Relaxed structures from a DFT study of Rh on Si's site at the Lomer edge dislocation in Si (Fd-3m)

They can include metastable forms and reference structures, such as a clean host or a free molecule. Learned potentials proposed many of the starting structures, and made any amorphous part.

The defect in the dipole's cell (RhSi559, net moment 1 μB), relaxed in r2SCAN:
560
Lattice="19.118 -19.3038 -1.9265 19.1181 19.3038 1.9234 0 0 15.3992" pbc="T T T"
Si 19.457 -6.163 -0.069
Si 19.198 -17.251 -0.002
Si 21.216 -15.87 -0.002
Si 17.39 -15.843 -0.002
Si 23.484 -11.755 0.004
Si 15.916 -11.659 -0.015
Si 19.634 -11.747 -0.002
Si 12.137 -11.55 -0.003
Si 21.567 -10.377 0.002
Si 25.45 -10.374 -0.003
Si 10.201 -10.29 -0.001
Si 14.064 -10.285 -0.005
Si 17.817 -10.289 -0.022
Si 8.273 -6.473 -0.001
Si 12.115 -6.469 -0.001
Si 15.825 -6.298 -0.001
Si 23.382 -6.178 -0.015
Si 27.343 -6.036 -0.005
Si 31.271 -6.035 -0.003
Si 10.193 -5.238 -0.002
Si 6.49 -5.024 -0.001
Si 13.894 -5.017 0
Si 17.544 -4.768 0.012
Si 21.375 -4.826 -0.032
Si 25.275 -4.747 -0.008
Si 33.334 -4.74 -0.003
Si 29.307 -4.573 -0.004
Si 9.001 -1.246 -0.001
Si 11.382 -1.242 0
Si 5.41 -0.767 -0.001
Si 14.966 -0.753 0.002
Si 1.539 -0.711 -0.001
Si 18.844 -0.704 -0.001
Si 22.719 -0.665 -0.002
Si 35.902 -0.667 -0.004
Si 26.664 -0.543 -0.003
Si 31.96 -0.543 -0.003
Si 18.848 -18.594 1.923
Si 17.58 -14.486 1.922
Si 21.396 -14.499 1.923
Si 19.532 -13.111 1.923
Si 23.401 -13.148 1.929
Si 15.84 -12.978 1.914
Si 10.197 -9.01 1.924
Si 14.054 -9.005 1.923
Si 17.784 -8.981 1.918
Si 21.545 -8.954 1.903
Si 25.445 -8.934 1.919
Si 29.31 -8.926 1.922
Si 8.263 -7.747 1.924
Si 12.128 -7.745 1.923
Si 15.897 -7.616 1.92
Si 19.62 -7.556 1.873
Si 23.463 -7.571 1.916
Si 27.371 -7.483 1.921
Si 10.193 -3.993 1.924
Si 6.582 -3.723 1.924
Si 13.803 -3.716 1.925
Si 21.196 -3.451 1.913
Si 17.364 -3.431 1.942
Si 25.154 -3.346 1.917
Si 33.46 -3.342 1.922
Si 29.308 -3.111 1.921
Si 8.503 -2.479 1.924
Si 11.879 -2.476 1.925
Si 4.985 -2.1 1.925
Si 15.383 -2.077 1.934
Si 19.191 -2.051 1.922
Si 23.043 -2.032 1.913
Si 35.567 -2.02 1.922
Si 27.051 -1.897 1.92
Si 31.565 -1.894 1.922
Si 7.939 1.892 1.925
Si 12.444 1.899 1.926
Si 3.938 2.018 1.925
Si 16.448 2.025 1.925
Si 20.308 2.056 1.924
Si 24.104 2.099 1.924
Si 34.521 2.1 1.921
Si 27.626 2.48 1.922
Si 31.004 2.482 1.923
Si 10.191 3.112 1.925
Si 6.045 3.338 1.925
Si 14.341 3.345 1.925
Si 18.29 3.439 1.925
Si 22.118 3.461 1.924
Si 25.702 3.722 1.924
Si 32.927 3.727 1.922
Si 29.315 3.996 1.922
Si 8.259 7.482 1.924
Si 12.131 7.484 1.924
Si 16.037 7.571 1.924
Si 19.881 7.563 1.924
Si 23.616 7.623 1.923
Si 27.386 7.748 1.923
Si 10.194 8.927 1.924
Si 14.057 8.935 1.924
Si 17.956 8.957 1.924
Si 21.726 8.984 1.923
Si 25.46 9.01 1.923
Si 23.68 12.993 1.923
Si 16.109 13.137 1.924
Si 19.975 13.109 1.923
Si 18.11 14.497 1.923
Si 21.927 14.487 1.923
Si 19.197 -17.25 3.848
Si 21.214 -15.869 3.848
Si 17.388 -15.841 3.848
Si 15.898 -11.675 3.847
Si 19.628 -11.738 3.844
Si 23.465 -11.731 3.844
Si 12.13 -11.553 3.848
Si 25.445 -10.368 3.845
Si 10.196 -10.291 3.849
Si 14.053 -10.289 3.848
Si 17.786 -10.314 3.845
Si 21.546 -10.339 3.838
Si 8.274 -6.473 3.849
Si 12.116 -6.471 3.849
Si 15.825 -6.308 3.848
Si 19.525 -6.193 3.83
Si 23.392 -6.169 3.843
Si 27.347 -6.035 3.846
Si 31.272 -6.034 3.847
Si 10.194 -5.239 3.849
Si 6.49 -5.025 3.849
Si 13.898 -5.02 3.848
Si 17.575 -4.81 3.847
Si 21.389 -4.811 3.843
Si 25.283 -4.74 3.845
Si 33.334 -4.739 3.847
Si 29.309 -4.571 3.847
Si 9.001 -1.247 3.849
Si 5.41 -0.767 3.85
Si 1.538 -0.711 3.85
Si 18.844 -0.708 3.849
Si 22.712 -0.678 3.844
Si 35.902 -0.667 3.846
Si 26.663 -0.546 3.846
Si 31.96 -0.543 3.847
Si 7.545 0.543 3.85
Si 3.603 0.666 3.85
Si 16.779 0.671 3.85
Si 20.655 0.711 3.848
Si 24.524 0.757 3.845
Si 34.095 0.768 3.846
Si 28.122 1.245 3.846
Si 30.505 1.248 3.847
Si 10.192 4.574 3.849
Si 14.217 4.742 3.85
Si 18.112 4.809 3.849
Si 21.93 4.817 3.849
Si 25.611 5.022 3.849
Si 33.027 5.036 3.842
Si 29.318 5.243 3.846
Si 8.231 6.035 3.849
Si 12.155 6.037 3.849
Si 16.109 6.169 3.849
Si 19.977 6.196 3.849
Si 23.683 6.31 3.848
Si 27.395 6.472 3.848
Si 31.24 6.479 3.845
Si 17.955 10.348 3.849
Si 21.724 10.32 3.848
Si 25.458 10.294 3.848
Si 14.056 10.371 3.849
Si 16.036 11.735 3.849
Si 19.878 11.741 3.848
Si 23.613 11.681 3.848
Si 12.128 11.822 3.848
Si 22.116 15.843 3.848
Si 18.289 15.868 3.848
Si 20.307 17.25 3.848
Si 11.382 -1.243 3.85
Si 14.963 -0.753 3.857
Si 12.832 0.552 3.854
Si 6.174 4.732 3.853
Si 18.847 -18.594 5.773
Si 17.58 -14.484 5.772
Si 21.394 -14.496 5.771
Si 19.531 -13.105 5.771
Si 23.393 -13.133 5.77
Si 15.829 -12.989 5.773
Si 10.196 -9.011 5.774
Si 14.052 -9.007 5.774
Si 17.783 -8.982 5.773
Si 21.547 -8.954 5.77
Si 25.445 -8.933 5.771
Si 29.31 -8.925 5.772
Si 8.263 -7.747 5.774
Si 12.127 -7.745 5.774
Si 15.895 -7.619 5.774
Si 19.623 -7.559 5.775
Si 23.465 -7.568 5.771
Si 27.372 -7.482 5.772
Si 10.194 -3.994 5.774
Si 6.582 -3.724 5.774
Si 13.804 -3.72 5.774
Si 17.386 -3.459 5.776
Si 21.206 -3.441 5.774
Si 25.158 -3.343 5.772
Si 33.46 -3.341 5.772
Si 29.31 -3.11 5.772
Si 8.504 -2.481 5.773
Si 11.881 -2.477 5.774
Si 4.985 -2.101 5.774
Si 15.398 -2.094 5.775
Si 19.194 -2.052 5.774
Si 23.049 -2.026 5.773
Si 35.567 -2.02 5.772
Si 27.054 -1.895 5.772
Si 31.565 -1.893 5.772
Si 7.939 1.892 5.776
Si 12.441 1.902 5.776
Si 3.937 2.019 5.775
Si 16.448 2.024 5.774
Si 20.307 2.054 5.774
Si 24.1 2.089 5.773
Si 34.519 2.101 5.771
Si 27.626 2.479 5.771
Si 31.005 2.484 5.77
Si 10.189 3.114 5.775
Si 6.045 3.338 5.777
Si 14.34 3.344 5.774
Si 18.29 3.438 5.774
Si 22.118 3.459 5.774
Si 25.699 3.715 5.773
Si 32.928 3.731 5.768
Si 29.314 3.996 5.771
Si 8.255 7.485 5.773
Si 12.129 7.485 5.774
Si 16.036 7.571 5.774
Si 19.879 7.564 5.773
Si 23.614 7.624 5.773
Si 27.382 7.748 5.773
Si 10.191 8.928 5.773
Si 14.056 8.936 5.774
Si 17.955 8.957 5.774
Si 21.724 8.985 5.773
Si 25.458 9.01 5.773
Si 23.68 12.993 5.773
Si 16.109 13.137 5.774
Si 19.975 13.109 5.773
Si 18.11 14.497 5.773
Si 21.927 14.486 5.773
Si 19.197 -17.25 7.697
Si 21.215 -15.869 7.695
Si 17.388 -15.842 7.696
Si 15.898 -11.676 7.699
Si 19.628 -11.739 7.698
Si 23.466 -11.732 7.697
Si 12.13 -11.553 7.699
Si 25.446 -10.368 7.697
Si 10.196 -10.292 7.699
Si 14.053 -10.29 7.7
Si 17.786 -10.315 7.699
Si 21.547 -10.34 7.7
Si 8.274 -6.473 7.699
Si 12.116 -6.471 7.699
Si 15.826 -6.308 7.7
Si 19.526 -6.195 7.721
Si 23.393 -6.17 7.699
Si 27.347 -6.035 7.697
Si 31.272 -6.034 7.697
Si 10.195 -5.239 7.699
Si 6.49 -5.025 7.699
Si 13.898 -5.021 7.7
Si 17.577 -4.812 7.704
Si 21.39 -4.811 7.704
Si 25.283 -4.74 7.698
Si 33.335 -4.739 7.697
Si 29.309 -4.571 7.697
Si 9.002 -1.249 7.698
Si 11.383 -1.244 7.699
Si 5.41 -0.768 7.699
Si 14.967 -0.756 7.695
Si 1.538 -0.711 7.699
Si 18.844 -0.709 7.699
Si 22.712 -0.678 7.703
Si 35.901 -0.666 7.696
Si 26.664 -0.544 7.698
Si 31.959 -0.542 7.697
Si 7.546 0.54 7.698
Si 12.834 0.55 7.696
Si 3.602 0.665 7.699
Si 16.78 0.67 7.698
Si 20.655 0.71 7.699
Si 24.524 0.757 7.702
Si 34.094 0.768 7.696
Si 28.124 1.247 7.698
Si 30.507 1.251 7.698
Si 10.191 4.575 7.699
Si 6.167 4.742 7.697
Si 14.216 4.743 7.699
Si 18.112 4.81 7.698
Si 21.929 4.817 7.698
Si 25.609 5.021 7.696
Si 33.02 5.028 7.696
Si 29.315 5.241 7.697
Si 8.229 6.037 7.698
Si 12.154 6.037 7.699
Si 16.109 6.169 7.699
Si 19.977 6.196 7.698
Si 23.682 6.31 7.697
Si 27.392 6.471 7.696
Si 31.236 6.476 7.697
Si 17.955 10.348 7.699
Si 21.724 10.32 7.698
Si 25.457 10.294 7.698
Si 14.056 10.371 7.699
Si 16.036 11.735 7.699
Si 19.878 11.741 7.698
Si 23.613 11.68 7.698
Si 12.129 11.822 7.698
Si 22.116 15.842 7.698
Si 18.289 15.868 7.698
Si 20.307 17.249 7.698
Si 18.848 -18.594 9.622
Si 17.579 -14.487 9.621
Si 21.396 -14.501 9.62
Si 23.404 -13.152 9.61
Si 19.532 -13.112 9.619
Si 15.84 -12.978 9.631
Si 10.197 -9.011 9.624
Si 14.055 -9.005 9.625
Si 17.786 -8.982 9.628
Si 21.548 -8.957 9.634
Si 25.446 -8.935 9.623
Si 29.31 -8.926 9.622
Si 8.264 -7.748 9.624
Si 12.129 -7.746 9.625
Si 15.898 -7.617 9.627
Si 23.465 -7.571 9.625
Si 27.372 -7.483 9.622
Si 10.194 -3.994 9.624
Si 6.582 -3.724 9.624
Si 13.803 -3.717 9.623
Si 21.195 -3.454 9.635
Si 17.372 -3.442 9.617
Si 25.156 -3.346 9.626
Si 33.46 -3.341 9.622
Si 29.309 -3.11 9.623
Si 8.504 -2.481 9.624
Si 11.88 -2.477 9.624
Si 4.985 -2.101 9.624
Si 15.389 -2.084 9.619
Si 19.192 -2.052 9.626
Si 23.043 -2.034 9.634
Si 35.567 -2.02 9.621
Si 27.052 -1.896 9.623
Si 31.565 -1.893 9.622
Si 7.94 1.891 9.62
Si 12.444 1.899 9.622
Si 3.937 2.019 9.622
Si 16.448 2.025 9.623
Si 20.308 2.056 9.623
Si 24.105 2.099 9.622
Si 34.52 2.102 9.621
Si 27.627 2.481 9.622
Si 31.006 2.484 9.624
Si 10.191 3.112 9.622
Si 6.046 3.336 9.618
Si 14.341 3.344 9.623
Si 18.29 3.439 9.623
Si 22.118 3.461 9.623
Si 25.703 3.722 9.622
Si 32.929 3.731 9.625
Si 29.315 3.997 9.623
Si 8.255 7.485 9.623
Si 12.129 7.485 9.623
Si 16.036 7.571 9.624
Si 19.88 7.563 9.623
Si 23.614 7.623 9.622
Si 27.382 7.747 9.622
Si 10.192 8.928 9.623
Si 14.056 8.936 9.623
Si 17.955 8.957 9.624
Si 21.724 8.984 9.623
Si 25.458 9.01 9.623
Si 23.68 12.993 9.623
Si 16.109 13.137 9.624
Si 19.975 13.108 9.623
Si 18.111 14.497 9.623
Si 21.927 14.486 9.623
Si 19.624 -7.56 9.678
Si 19.198 -17.251 11.547
Si 21.216 -15.87 11.546
Si 17.39 -15.843 11.546
Si 23.49 -11.762 11.534
Si 19.635 -11.749 11.544
Si 21.574 -10.388 11.528
Si 25.451 -10.375 11.545
Si 8.274 -6.473 11.549
Si 12.116 -6.47 11.549
Si 15.826 -6.299 11.549
Si 27.345 -6.036 11.548
Si 31.272 -6.035 11.547
Si 10.194 -5.239 11.55
Si 6.49 -5.025 11.549
Si 13.895 -5.018 11.548
Si 17.559 -4.785 11.548
Si 33.334 -4.74 11.547
Si 29.308 -4.572 11.547
Si 9.001 -1.246 11.547
Si 11.382 -1.243 11.548
Si 5.41 -0.767 11.548
Si 14.966 -0.753 11.546
Si 1.539 -0.711 11.548
Si 18.845 -0.704 11.548
Si 22.719 -0.665 11.548
Si 35.902 -0.667 11.546
Si 26.664 -0.543 11.547
Si 31.96 -0.543 11.547
Si 7.545 0.543 11.547
Si 12.834 0.551 11.548
Si 3.603 0.666 11.548
Si 16.78 0.673 11.547
Si 20.656 0.714 11.548
Si 24.529 0.766 11.546
Si 34.095 0.768 11.546
Si 28.123 1.246 11.547
Si 30.506 1.249 11.547
Si 10.193 4.573 11.547
Si 6.176 4.73 11.541
Si 14.217 4.742 11.548
Si 18.112 4.809 11.548
Si 21.93 4.818 11.548
Si 25.611 5.024 11.547
Si 29.319 5.243 11.548
Si 8.232 6.034 11.546
Si 12.155 6.037 11.548
Si 16.11 6.169 11.548
Si 19.977 6.196 11.548
Si 23.683 6.311 11.548
Si 27.395 6.473 11.548
Si 31.24 6.479 11.549
Si 17.955 10.348 11.549
Si 21.724 10.32 11.548
Si 25.458 10.294 11.548
Si 14.056 10.371 11.548
Si 16.037 11.734 11.548
Si 19.879 11.741 11.548
Si 23.614 11.68 11.548
Si 12.129 11.821 11.548
Si 22.116 15.842 11.548
Si 18.289 15.868 11.548
Si 20.307 17.25 11.547
Si 15.917 -11.66 11.56
Si 12.138 -11.549 11.551
Si 10.202 -10.29 11.55
Si 14.065 -10.285 11.552
Si 17.818 -10.291 11.567
Si 19.476 -6.193 11.638
Si 23.387 -6.177 11.555
Si 21.377 -4.83 11.579
Si 25.278 -4.746 11.55
Si 33.027 5.035 11.551
Si 18.848 -18.594 13.472
Si 17.581 -14.488 13.472
Si 21.397 -14.502 13.471
Si 19.534 -13.112 13.471
Si 23.401 -13.146 13.471
Si 15.835 -12.986 13.473
Si 10.211 -9.008 13.474
Si 14.089 -8.997 13.474
Si 21.558 -9.039 13.456
Si 17.903 -8.893 13.47
Si 25.445 -8.942 13.47
Si 29.31 -8.927 13.471
Si 8.272 -7.748 13.474
Si 12.15 -7.744 13.474
Si 15.946 -7.604 13.474
Si 23.445 -7.591 13.468
Rh 19.743 -7.547 13.495
Si 27.371 -7.486 13.471
Si 10.192 -3.992 13.473
Si 6.582 -3.723 13.473
Si 13.802 -3.717 13.473
Si 17.368 -3.435 13.474
Si 21.211 -3.423 13.472
Si 25.157 -3.342 13.471
Si 33.46 -3.341 13.472
Si 29.309 -3.11 13.471
Si 8.503 -2.478 13.473
Si 11.879 -2.475 13.474
Si 4.985 -2.1 13.474
Si 15.385 -2.08 13.473
Si 19.19 -2.046 13.473
Si 23.054 -2.015 13.473
Si 35.567 -2.02 13.471
Si 27.053 -1.895 13.472
Si 31.565 -1.893 13.471
Si 7.939 1.892 13.472
Si 12.444 1.9 13.474
Si 3.938 2.018 13.473
Si 16.448 2.025 13.473
Si 20.307 2.057 13.473
Si 24.104 2.098 13.473
Si 34.52 2.1 13.471
Si 27.626 2.481 13.472
Si 31.005 2.483 13.472
Si 10.191 3.112 13.473
Si 6.045 3.338 13.471
Si 14.341 3.345 13.474
Si 18.29 3.439 13.473
Si 22.118 3.461 13.473
Si 25.702 3.722 13.473
Si 32.928 3.728 13.472
Si 29.315 3.996 13.472
Si 8.26 7.481 13.472
Si 12.131 7.484 13.473
Si 16.038 7.571 13.474
Si 19.881 7.563 13.473
Si 23.616 7.623 13.473
Si 27.386 7.749 13.473
Si 10.195 8.927 13.473
Si 14.057 8.935 13.473
Si 17.956 8.957 13.474
Si 21.726 8.984 13.473
Si 25.46 9.01 13.473
Si 23.68 12.993 13.473
Si 16.109 13.137 13.473
Si 19.975 13.108 13.473
Si 18.111 14.497 13.473
Si 21.927 14.486 13.473
Si 7.545 0.543 15.398
Si 12.834 0.551 15.4
Si 3.603 0.666 15.398
Si 16.78 0.673 15.399
Si 20.655 0.714 15.398
Si 24.529 0.766 15.399
Si 34.095 0.767 15.396
Si 28.123 1.246 15.396
Si 30.506 1.249 15.397
Si 10.193 4.573 15.398
Si 6.173 4.733 15.398
Si 14.217 4.742 15.399
Si 18.112 4.809 15.399
Si 21.929 4.817 15.398
Si 25.611 5.023 15.398
Si 33.023 5.03 15.397
Si 29.318 5.242 15.397
Si 8.232 6.035 15.398
Si 12.155 6.036 15.398
Si 16.11 6.168 15.399
Si 19.977 6.196 15.398
Si 23.683 6.311 15.398
Si 27.395 6.473 15.398
Si 31.239 6.477 15.397
Si 17.956 10.348 15.398
Si 21.727 10.32 15.398
Si 25.464 10.294 15.398
Si 14.057 10.37 15.398
Si 16.037 11.734 15.398
Si 19.88 11.741 15.398
Si 23.617 11.68 15.397
Si 12.129 11.821 15.398
Si 22.116 15.843 15.397
Si 18.29 15.868 15.398
Si 20.307 17.25 15.397
